Relaxed structures: amorphous Sn79Zn11Al10 oxide

A learned potential made each cell by melting and quenching, and DFT then relaxed it at 0 K.

A cell of the glass, with its volume free (Al4O66Sn28Zn4), relaxed in r2SCAN+rVV10:
102
Lattice="10.8586 0 0 0 10.8586 0 0 0 10.8586" pbc="T T T"
O 3.934 9.279 0.12
O 2.446 0.791 0.212
Al 5.474 10.222 0.216
Sn 3.253 4.824 0.536
O 8.102 6.508 0.516
O 7.664 1.12 0.597
O 6.646 8.983 0.781
O 10.262 0.599 0.898
O 6.716 4.222 0.923
Sn 5.855 2.421 0.97
O 0.769 3.061 1.056
O 10.619 7.47 1.1
O 5.08 0.681 1.222
Sn 10.547 9.431 1.363
O 4.347 6.526 1.461
Sn 1.228 1.264 1.62
O 4.065 3.443 1.767
O 1.912 5.036 1.995
Sn 10.796 5.618 1.954
O 9.217 4.421 2.237
Sn 8.374 0.877 2.489
Zn 7.357 5.02 2.626
O 8.975 9.655 2.556
Sn 7.149 8.761 2.746
O 0.819 10.4 2.797
O 6.97 2.413 2.919
O 7.435 6.889 3.266
Sn 3.835 7.322 3.276
O 5.115 8.904 3.348
O 2.07 1.656 3.42
O 9.979 1.687 3.379
Sn 2.614 3.638 3.442
O 2.045 7.992 3.491
O 6.975 10.657 3.484
O 10.683 6.417 3.692
Zn 9.721 3.602 3.949
O 2.681 5.566 4.217
O 0.823 3.715 4.398
Sn 0.495 0.57 4.576
O 7.004 4.595 4.568
Al 1.297 6.732 4.598
O 4.869 1.164 4.722
Sn 5.985 2.801 4.702
O 4.208 3.714 4.733
O 5.035 6.472 4.664
Sn 5.573 10.239 4.929
O 7.17 8.695 5.246
Sn 6.989 6.618 5.264
O 9.425 0.277 5.473
O 9.48 3.408 5.932
Sn 3.812 5.421 5.934
O 0.539 5.858 6.049
O 2.697 7.189 5.955
O 9.968 8.362 6.01
O 1.371 10.123 6.038
O 0.843 1.776 6.295
Sn 0.613 3.863 6.41
O 4.392 9.424 6.384
O 6.875 2.584 6.527
O 8.473 6.02 6.466
Zn 8.738 1.727 6.567
Sn 8.618 9.646 6.583
O 6.674 10.667 6.727
O 2.568 4.172 7.029
Zn 8.038 4.224 7.067
O 5.948 6.918 7.081
Sn 2.546 8.738 7.136
Sn 10.166 6.84 7.208
O 5.07 4.646 7.377
O 4.203 1.686 7.576
Sn 0.765 0.354 7.707
Sn 5.708 8.828 7.85
O 1.021 7.71 8.148
O 9.851 10.439 8.113
Sn 6.069 1.294 8.152
O 10.789 4.358 8.229
O 7.706 8.748 8.19
O 8.049 1.431 8.468
Sn 3.881 3.403 8.485
Al 5.917 5.784 8.539
O 3.896 8.057 8.526
O 2.334 10.281 8.535
O 7.426 4.895 8.838
O 9.583 7.077 9.133
O 0.239 1.532 9.247
O 5.731 10.41 9.29
O 6.094 7.362 9.588
O 5.454 2.597 9.733
O 4.574 5.343 9.814
O 2.474 3.653 9.894
Sn 9.196 0.797 9.986
Sn 0.388 3.445 9.975
Sn 0.551 7.259 10.072
Sn 7.987 8.05 10.127
O 9.272 3.008 10.315
Al 2.506 10.139 10.314
Sn 4.217 7.378 10.429
O 2.363 6.545 10.55
Sn 8.32 4.692 10.638
O 9.16 9.579 10.591
O 1.093 9.182 10.716
O 10.712 5.298 10.753

A cell of the glass, with its volume free (Al2O63Sn28Zn4), relaxed in r2SCAN+rVV10:
97
Lattice="10.7293 0 0 0 10.7293 0 0 0 10.7293" pbc="T T T"
O 2.199 3.46 0.035
O 4.291 8.939 0.036
O 6.292 6.613 0.092
O 9.418 7.361 0.334
O 2.919 0.623 0.38
O 5.485 1.164 0.666
O 1.914 7.464 0.667
O 10.314 9.59 0.749
Sn 0.921 0.336 0.753
Zn 2.111 5.369 0.849
Sn 3.745 2.411 0.874
O 7.421 9.142 0.917
Sn 6.693 4.913 1.065
Sn 9.965 3.401 1.347
O 5.251 3.631 1.572
O 8.744 1.869 1.7
Al 9.003 8.844 1.672
O 0.836 2.017 1.847
O 8.542 4.873 1.756
O 0.327 5.043 1.804
Sn 3.221 8.804 1.758
Sn 6.338 10.563 1.796
O 1.689 9.947 2.354
O 2.856 4.924 2.604
Al 9.844 6.063 2.596
O 5.776 5.811 2.735
O 8.769 7.458 2.716
O 4.706 9.866 2.682
O 3.377 2.395 2.952
O 9.374 9.947 3.052
O 0.597 7.209 3.275
O 3.377 7.571 3.291
Sn 4.604 4.172 3.441
O 7.057 0.545 3.498
Sn 8.987 1.253 3.589
O 10.152 3.086 3.561
Sn 1.488 2.417 3.804
Sn 0.413 9.247 3.825
O 6.668 8.548 3.958
Sn 2.079 6.026 4.102
Sn 5.184 7.13 4.186
O 0.177 0.758 4.335
O 9.292 5.681 4.334
O 6.095 3.361 4.383
Sn 8.221 7.438 4.655
Zn 5.665 10.131 4.702
O 1.173 4.284 4.861
O 3.988 5.545 4.867
O 1.751 9.506 5.228
O 8.514 2.38 5.339
Sn 9.802 4.047 5.316
O 6.642 6.238 5.32
O 9.921 8.483 5.271
O 2.28 1.799 5.585
O 4.699 8.5 5.645
O 5.379 0.942 5.807
O 1.89 6.855 5.987
Sn 6.582 2.652 6.132
Zn 1.033 0.421 6.202
Sn 2.938 8.488 6.486
O 8.037 7.824 6.677
Sn 3.766 1.413 6.93
O 4.704 3.191 7.115
O 7.364 4.337 7.129
O 9.971 5.004 7.058
O 10.199 10.607 7.224
Zn 0.955 5.864 7.33
Sn 6.771 6.34 7.318
Sn 9.757 8.634 7.264
O 2.805 10.361 7.273
O 7.353 1.746 7.83
O 9.939 2.576 7.984
O 4.925 5.9 7.974
O 1.925 4.436 8.139
O 0.36 7.529 8.303
O 2.432 1.751 8.481
O 3.293 8.227 8.467
O 4.888 0.536 8.629
Sn 3.854 4.318 8.621
O 6.236 8.055 8.646
Sn 9.16 0.779 8.723
Sn 8.755 4.214 8.653
O 8.181 6.178 8.823
O 8.997 9.212 9.037
Sn 0.974 2.92 9.167
Sn 3.304 10.258 9.316
Sn 6.288 1.792 9.588
Sn 4.63 7.234 9.617
O 4.683 3.001 9.832
O 1.422 9.814 9.809
Sn 7.746 7.85 9.977
O 7.816 0.665 10.141
O 10.666 1.364 10.077
O 7.321 3.674 10.102
O 10.238 4.101 10.102
O 3.617 5.637 10.207
Sn 0.403 8.138 10.259

A cell of the glass, with its volume free (Al4O65Sn28Zn3), relaxed in r2SCAN+rVV10:
100
Lattice="10.6725 0 0 0 10.6725 0 0 0 10.6725" pbc="T T T"
O 6.247 4.047 0.074
O 10.389 5.848 0.139
Al 5.876 5.871 0.064
Sn 3.38 7.269 0.092
O 9.96 2.957 0.231
O 0.245 8.865 0.327
O 5.333 7.685 0.415
O 9.083 0.579 0.5
O 7.627 6.114 0.513
O 4.655 1.566 0.571
O 2.894 9.135 0.847
O 1.455 0.76 0.889
Sn 9.038 9.315 1.012
Sn 2.869 2.256 1.295
O 2.293 6.191 1.433
Sn 5.951 0.236 1.531
Sn 0.43 6.975 1.638
Sn 10.426 1.618 1.673
O 5.339 5.711 1.937
O 9.268 7.601 1.936
O 7.229 9.369 1.851
Sn 6.012 3.613 1.995
O 1.236 3.009 2.251
O 3.991 3.609 2.347
Zn 8.364 5.836 2.32
Sn 5.851 7.816 2.379
O 6.715 1.78 2.461
O 4.957 9.649 2.71
O 3.374 0.878 2.769
Sn 2.921 9.293 2.826
O 9.942 10.495 2.93
Sn 3.516 5.527 3.066
O 1.109 8.195 3.103
O 10.266 5.487 3.178
O 3.935 7.516 3.229
O 7.362 4.34 3.283
O 9.737 2.425 3.395
O 7.139 6.995 3.627
Sn 0.701 3.738 4.046
O 1.874 5.423 4.231
Al 0.183 9.389 4.238
O 1.865 10.153 4.292
Sn 8.885 0.935 4.461
O 9.449 8.227 4.497
O 4.737 4.994 4.616
O 7.269 10.277 4.553
Sn 3.112 1.058 4.734
O 2.435 2.944 4.856
Sn 6.824 5.315 4.991
Sn 10.431 6.56 4.962
Zn 7.57 8.374 5.107
O 4.798 2.148 5.288
O 8.803 5.33 5.603
O 4.41 10.255 5.604
O 10.211 10.562 5.6
Sn 6.162 0.778 5.741
O 7.771 1.969 5.706
O 10.583 3.09 5.815
O 6.265 7.005 5.956
O 0.662 8.08 6.039
Sn 4.044 3.832 6.134
O 2.318 0.766 6.566
O 6.211 4.18 6.596
O 0.455 5.541 6.593
O 3.22 7.777 6.817
Al 9.74 4.427 6.945
O 8.053 8.739 7.012
Sn 1.083 2.124 7.343
Sn 10.007 9.288 7.253
Sn 3.317 9.732 7.319
O 3.867 5.353 7.447
Sn 5.057 6.931 7.477
O 2.64 3.295 7.554
O 6.007 0.462 7.681
Sn 1.454 6.972 7.767
O 1.225 9.567 7.988
O 10.242 3.189 8.206
O 5.253 8.747 8.234
O 8.625 5.029 8.336
O 8.91 0.004 8.389
O 10.209 7.512 8.395
O 4.85 3.209 8.639
Sn 6.76 4.104 8.584
Sn 7.109 9.582 8.609
O 6.343 6.105 8.9
O 3.441 0.156 9.045
O 7.425 2.298 9.037
Al 3.238 4.369 9.018
O 1.735 5.43 9.009
O 0.619 1.082 9.058
Sn 5.144 1.359 9.289
O 2.446 8.077 9.282
Sn 9.317 1.727 9.403
Sn 8.879 6.574 9.66
O 8.177 8.485 9.951
Sn 1.605 10.054 9.996
O 4.163 5.58 10.078
Zn 0.649 4.211 10.181
O 6.324 10.643 10.207
O 2.465 3.308 10.318

A cell of the glass, with its volume free (Al4O66Sn28Zn4), relaxed in r2SCAN+rVV10:
102
Lattice="10.8489 0 0 0 10.8489 0 0 0 10.8489" pbc="T T T"
O 3.215 2.726 0.226
O 6.068 5.055 0.476
O 6.653 7.826 0.587
Sn 9.945 5.834 0.811
O 1.828 10.284 0.905
Sn 1.715 3.885 1.1
O 8.568 4.373 1.072
O 4.312 0.074 1.164
Sn 6.185 0.859 1.408
O 3.274 5.026 1.546
O 0.914 2.229 1.684
O 7.859 1.925 1.825
Sn 2.446 6.792 1.826
O 3.904 8.206 1.854
Al 7.213 5.286 1.957
O 0.644 5.469 2.047
O 0.969 8.227 2.079
O 8.582 6.484 2.152
O 7.089 10.032 2.404
Sn 5.905 8.33 2.477
Sn 3.13 10.022 2.6
O 5.285 2.165 2.697
O 6.086 6.394 2.914
O 2.62 0.977 3.404
O 9.739 9.118 3.542
O 9.634 0.967 3.619
Sn 0.666 1.813 3.577
O 7.217 4.349 3.551
Sn 8.309 2.64 3.734
Zn 8.661 7.383 3.766
O 4.845 9.593 3.812
O 10.216 3.518 3.85
O 2.446 3.744 3.903
Zn 0.169 5.256 3.874
O 2.028 6.679 3.867
Sn 3.951 2.423 4.071
Sn 0.611 8.281 4.121
Sn 8.257 10.308 4.119
O 2.326 9.308 4.327
Al 5.989 5.564 4.503
O 7.109 1.146 4.588
O 7.258 8.392 4.589
O 10.174 6.745 4.739
O 4.796 4.287 4.926
O 4.529 6.798 4.94
Sn 2.929 5.407 5.14
O 0.985 1.906 5.497
Sn 4.129 8.723 5.538
O 8.879 2.606 5.814
O 0.951 5.116 5.764
O 4.13 2.08 6.047
O 6.971 5.914 5.979
Sn 10.693 3.405 6.113
O 0.598 8.352 6.142
O 8.301 10.293 6.169
Al 10.643 6.672 6.604
O 3.342 10.506 6.584
Sn 7.515 1.335 6.652
Sn 7.256 7.799 6.723
O 6.686 3.217 6.784
O 9.58 5.121 6.943
O 5.619 8.858 6.876
O 2.956 7.901 6.993
Sn 4.752 3.785 7.054
O 3.355 5.186 7.091
O 9.234 7.84 7.1
Sn 1.719 9.608 7.265
O 0.093 10.764 7.361
Al 4.137 1.013 7.548
O 5.907 0.583 7.588
Sn 7.689 4.784 7.666
Sn 9.293 9.749 7.887
O 0.262 3.012 8.004
O 0.776 6.387 8.162
O 8.693 0.942 8.285
O 4.101 2.6 8.538
O 7.27 6.611 8.527
O 7.558 9.075 8.647
O 5.817 4.617 8.669
Zn 10.722 4.745 8.772
Sn 2.649 6.935 8.801
Sn 10.611 1.336 8.969
Sn 5.748 9.877 8.987
O 4.043 0.052 9.149
O 1.76 8.88 9.097
O 1.653 0.921 9.199
O 8.65 3.972 9.198
O 4.703 8.131 9.368
O 3.882 5.655 9.833
O 10.029 9.948 9.856
Sn 5.81 6.588 9.98
Sn 4.776 3.733 10.225
Sn 2.916 0.74 10.647
O 0.348 4.573 10.605
O 9.882 1.817 10.704
O 6.202 2.335 10.669
Zn 8.164 8.989 10.706
O 6.768 10.527 10.654
Sn 8.216 2.787 10.776
O 1.824 7.107 10.771
O 9.803 7.61 10.785
Sn 0.64 8.811 10.824
